Relaxed structures from a DFT study of CH2CCHC adsorbed on Ru(10-11)

They can include metastable forms and reference structures, such as a clean host or a free molecule. Learned potentials proposed many of the starting structures, and made any amorphous part.

A slab (C4H3Ru56), relaxed in rev-vdW-DF2 with the first 28 atoms held:
63
Lattice="9.7555 0 0 -4.8777 9.4871 0 0 0 22.5" pbc="T T F"
Ru 3.493 0 6
Ru 8.371 1.355 6
Ru 3.493 2.711 6
Ru -1.385 4.066 6
Ru 3.493 5.421 6
Ru -1.385 6.777 6
Ru 3.493 8.132 6
Ru 0.866 0 6.343
Ru 5.743 1.355 6.343
Ru 0.866 2.711 6.343
Ru 5.744 4.066 6.343
Ru 0.866 5.421 6.343
Ru 5.744 6.777 6.343
Ru 0.866 8.132 6.343
Ru 7.241 0 8.058
Ru 2.363 1.355 8.058
Ru 7.241 2.711 8.058
Ru 2.363 4.066 8.058
Ru -2.515 5.421 8.058
Ru 2.363 6.777 8.058
Ru -2.515 8.132 8.058
Ru 4.614 0 8.401
Ru -0.264 1.355 8.401
Ru 4.614 2.711 8.401
Ru -0.264 4.066 8.401
Ru 4.614 5.421 8.401
Ru -0.264 6.777 8.401
Ru 4.614 8.132 8.401
Ru 1.228 2.717 10.139
Ru 6.09 4.079 10.13
Ru 1.233 5.413 10.144
Ru 6.102 6.779 10.137
Ru 1.232 8.153 10.139
Ru 1.203 0.005 10.156
Ru 6.089 1.364 10.153
Ru 8.349 0.012 10.505
Ru 3.465 1.362 10.496
Ru 8.352 2.723 10.489
Ru 3.472 4.063 10.475
Ru -1.388 5.437 10.457
Ru 3.468 6.777 10.486
Ru -1.407 8.144 10.48
Ru 5.009 0.022 12.144
Ru 4.99 2.724 12.148
Ru 5.01 5.424 12.133
Ru 0.152 6.805 12.132
Ru 5.026 8.128 12.142
Ru 0.14 1.357 12.15
Ru 0.118 4.077 12.203
Ru 7.213 1.383 12.424
Ru 2.352 2.696 12.436
Ru -2.535 9.481 12.421
Ru 7.197 4.034 12.472
Ru 2.422 5.44 12.515
Ru -2.506 6.785 12.478
Ru 2.39 8.186 12.466
C -1.208 5.336 13.312
C 0.89 6.146 13.914
C -0.082 5.114 14.202
C 2.141 6.622 14.373
H 2.292 7.753 14.423
H -0.08 4.448 15.075
H 2.695 6.171 15.207

A slab (C4H3Ru56), relaxed in rev-vdW-DF2 with the first 28 atoms held:
63
Lattice="9.7555 0 0 -4.8777 9.4871 0 0 0 22.5" pbc="T T F"
Ru 3.493 0 6
Ru 8.371 1.355 6
Ru 3.493 2.711 6
Ru -1.385 4.066 6
Ru 3.493 5.421 6
Ru -1.385 6.777 6
Ru 3.493 8.132 6
Ru 0.866 0 6.343
Ru 5.743 1.355 6.343
Ru 0.866 2.711 6.343
Ru 5.744 4.066 6.343
Ru 0.866 5.421 6.343
Ru 5.744 6.777 6.343
Ru 0.866 8.132 6.343
Ru 7.241 0 8.058
Ru 2.363 1.355 8.058
Ru 7.241 2.711 8.058
Ru 2.363 4.066 8.058
Ru -2.515 5.421 8.058
Ru 2.363 6.777 8.058
Ru -2.515 8.132 8.058
Ru 4.614 0 8.401
Ru -0.264 1.355 8.401
Ru 4.614 2.711 8.401
Ru -0.264 4.066 8.401
Ru 4.614 5.421 8.401
Ru -0.264 6.777 8.401
Ru 4.614 8.132 8.401
Ru 1.216 0.013 10.142
Ru 1.215 2.709 10.142
Ru 1.21 5.424 10.148
Ru 1.245 8.132 10.117
Ru 6.123 1.349 10.155
Ru 6.109 4.09 10.162
Ru 6.102 6.785 10.158
Ru 3.49 9.464 10.449
Ru 3.47 1.359 10.45
Ru 8.327 2.724 10.501
Ru 3.478 4.07 10.477
Ru -1.405 5.438 10.479
Ru 3.472 6.774 10.493
Ru -1.412 8.146 10.488
Ru 0.099 1.344 12.14
Ru 4.974 2.746 12.148
Ru 0.127 4.067 12.148
Ru 4.999 5.458 12.145
Ru 0.125 6.772 12.132
Ru 5.017 8.168 12.149
Ru 0.116 9.461 12.174
Ru 2.323 2.728 12.443
Ru 2.332 5.426 12.416
Ru -2.547 6.793 12.429
Ru 2.323 8.146 12.418
Ru 2.381 0.013 12.519
Ru 7.217 1.348 12.511
Ru 7.259 4.106 12.539
C 3.884 1.305 13.318
C 6.1 2.266 14.007
C 4.678 2.092 14.24
C 6.832 3.404 14.55
H 4.198 2.706 15.018
H 7.833 3.208 14.955
H 6.254 4.111 15.167

A slab (C4H3Ru56), relaxed in rev-vdW-DF2 with the first 28 atoms held:
63
Lattice="9.7555 0 0 -4.8777 9.4871 0 0 0 22.5" pbc="T T F"
Ru 3.493 0 6
Ru 8.371 1.355 6
Ru 3.493 2.711 6
Ru -1.385 4.066 6
Ru 3.493 5.421 6
Ru -1.385 6.777 6
Ru 3.493 8.132 6
Ru 0.866 0 6.343
Ru 5.743 1.355 6.343
Ru 0.866 2.711 6.343
Ru 5.744 4.066 6.343
Ru 0.866 5.421 6.343
Ru 5.744 6.777 6.343
Ru 0.866 8.132 6.343
Ru 7.241 0 8.058
Ru 2.363 1.355 8.058
Ru 7.241 2.711 8.058
Ru 2.363 4.066 8.058
Ru -2.515 5.421 8.058
Ru 2.363 6.777 8.058
Ru -2.515 8.132 8.058
Ru 4.614 0 8.401
Ru -0.264 1.355 8.401
Ru 4.614 2.711 8.401
Ru -0.264 4.066 8.401
Ru 4.614 5.421 8.401
Ru -0.264 6.777 8.401
Ru 4.614 8.132 8.401
Ru 1.213 0.012 10.141
Ru 1.229 2.709 10.135
Ru 1.234 8.132 10.119
Ru 6.122 1.354 10.155
Ru 6.109 4.077 10.163
Ru 1.211 5.423 10.151
Ru 6.092 6.786 10.156
Ru 3.483 1.368 10.456
Ru 8.348 2.722 10.475
Ru 3.478 4.069 10.485
Ru -1.413 5.433 10.492
Ru 3.468 6.779 10.493
Ru -1.415 8.136 10.482
Ru 3.477 9.476 10.47
Ru 0.127 1.35 12.125
Ru 0.145 4.066 12.136
Ru 4.997 5.45 12.141
Ru 0.129 6.773 12.134
Ru 4.99 2.744 12.199
Ru 5.01 8.165 12.15
Ru 0.102 9.462 12.158
Ru 2.325 2.729 12.449
Ru 2.334 5.426 12.421
Ru -2.543 6.796 12.422
Ru 2.314 8.133 12.417
Ru 7.263 4.153 12.49
Ru -2.513 9.486 12.511
Ru 7.251 1.324 12.551
C 3.8 1.298 13.309
C 6.018 2.002 14.011
C 4.63 1.976 14.289
C 7.206 2.745 14.298
H 7.105 3.884 14.444
H 7.967 2.373 14.992
H 4.21 2.566 15.114

A slab (C4H3Ru56), relaxed in rev-vdW-DF2 with the first 28 atoms held:
63
Lattice="9.7555 0 0 -4.8777 9.4871 0 0 0 22.5" pbc="T T F"
Ru 3.493 0 6
Ru 8.371 1.355 6
Ru 3.493 2.711 6
Ru -1.385 4.066 6
Ru 3.493 5.421 6
Ru -1.385 6.777 6
Ru 3.493 8.132 6
Ru 0.866 0 6.343
Ru 5.743 1.355 6.343
Ru 0.866 2.711 6.343
Ru 5.744 4.066 6.343
Ru 0.866 5.421 6.343
Ru 5.744 6.777 6.343
Ru 0.866 8.132 6.343
Ru 7.241 0 8.058
Ru 2.363 1.355 8.058
Ru 7.241 2.711 8.058
Ru 2.363 4.066 8.058
Ru -2.515 5.421 8.058
Ru 2.363 6.777 8.058
Ru -2.515 8.132 8.058
Ru 4.614 0 8.401
Ru -0.264 1.355 8.401
Ru 4.614 2.711 8.401
Ru -0.264 4.066 8.401
Ru 4.614 5.421 8.401
Ru -0.264 6.777 8.401
Ru 4.614 8.132 8.401
Ru 1.224 0.002 10.137
Ru 6.11 1.376 10.139
Ru 1.228 5.427 10.139
Ru 6.09 6.789 10.13
Ru 1.233 8.124 10.145
Ru 1.203 2.716 10.156
Ru 6.089 4.075 10.153
Ru 8.346 0 10.487
Ru 3.471 1.367 10.48
Ru 8.348 2.722 10.505
Ru 3.465 4.072 10.496
Ru -1.403 5.433 10.489
Ru 3.472 6.773 10.475
Ru -1.388 8.148 10.457
Ru 5.031 0.029 12.134
Ru 0.149 1.352 12.142
Ru 5.01 2.731 12.144
Ru 4.989 5.434 12.148
Ru 5.009 8.135 12.134
Ru 0.139 4.067 12.15
Ru 0.117 6.788 12.203
Ru 2.343 2.704 12.421
Ru 7.213 4.093 12.424
Ru 2.352 5.406 12.436
Ru 2.372 0.008 12.477
Ru 7.269 1.408 12.466
Ru -2.559 6.743 12.471
Ru 2.421 8.149 12.516
C -1.211 8.044 13.312
C 0.887 8.853 13.917
C -0.086 7.82 14.201
H 7.185 0.954 14.431
C 2.14 9.315 14.381
H -0.083 7.152 15.072
H 2.688 8.851 15.213

A slab (C4H3Ru56), relaxed in rev-vdW-DF2 with the first 28 atoms held:
63
Lattice="9.7555 0 0 -4.8777 9.4871 0 0 0 22.5" pbc="T T F"
Ru 3.493 0 6
Ru 8.371 1.355 6
Ru 3.493 2.711 6
Ru -1.385 4.066 6
Ru 3.493 5.421 6
Ru -1.385 6.777 6
Ru 3.493 8.132 6
Ru 0.866 0 6.343
Ru 5.743 1.355 6.343
Ru 0.866 2.711 6.343
Ru 5.744 4.066 6.343
Ru 0.866 5.421 6.343
Ru 5.744 6.777 6.343
Ru 0.866 8.132 6.343
Ru 7.241 0 8.058
Ru 2.363 1.355 8.058
Ru 7.241 2.711 8.058
Ru 2.363 4.066 8.058
Ru -2.515 5.421 8.058
Ru 2.363 6.777 8.058
Ru -2.515 8.132 8.058
Ru 4.614 0 8.401
Ru -0.264 1.355 8.401
Ru 4.614 2.711 8.401
Ru -0.264 4.066 8.401
Ru 4.614 5.421 8.401
Ru -0.264 6.777 8.401
Ru 4.614 8.132 8.401
Ru 1.259 2.708 10.11
Ru 1.227 8.139 10.15
Ru -3.665 9.486 10.143
Ru 6.09 1.364 10.155
Ru 6.106 4.077 10.158
Ru 1.239 5.425 10.157
Ru 6.105 6.778 10.179
Ru 8.348 0.008 10.486
Ru 3.48 1.352 10.495
Ru 8.349 2.715 10.472
Ru 3.486 4.072 10.485
Ru -1.413 5.423 10.491
Ru 3.465 6.775 10.49
Ru -1.41 8.141 10.462
Ru 5.005 0.011 12.141
Ru 0.128 1.365 12.123
Ru 5.029 2.733 12.142
Ru 0.154 3.991 12.13
Ru 4.97 5.411 12.153
Ru 0.117 6.833 12.158
Ru 4.976 8.149 12.155
Ru 2.324 0.007 12.414
Ru 7.221 1.364 12.431
Ru 2.37 2.651 12.426
Ru 2.366 8.193 12.434
Ru 7.283 4.025 12.528
Ru 2.347 5.421 12.533
Ru -2.539 6.837 12.516
C 0.536 5.347 13.529
C -1.922 5.422 13.983
C -0.558 5.915 14.23
C -3.039 6.131 14.541
H 5.755 5.621 14.673
H -0.405 6.618 15.063
H -2.869 6.941 15.264
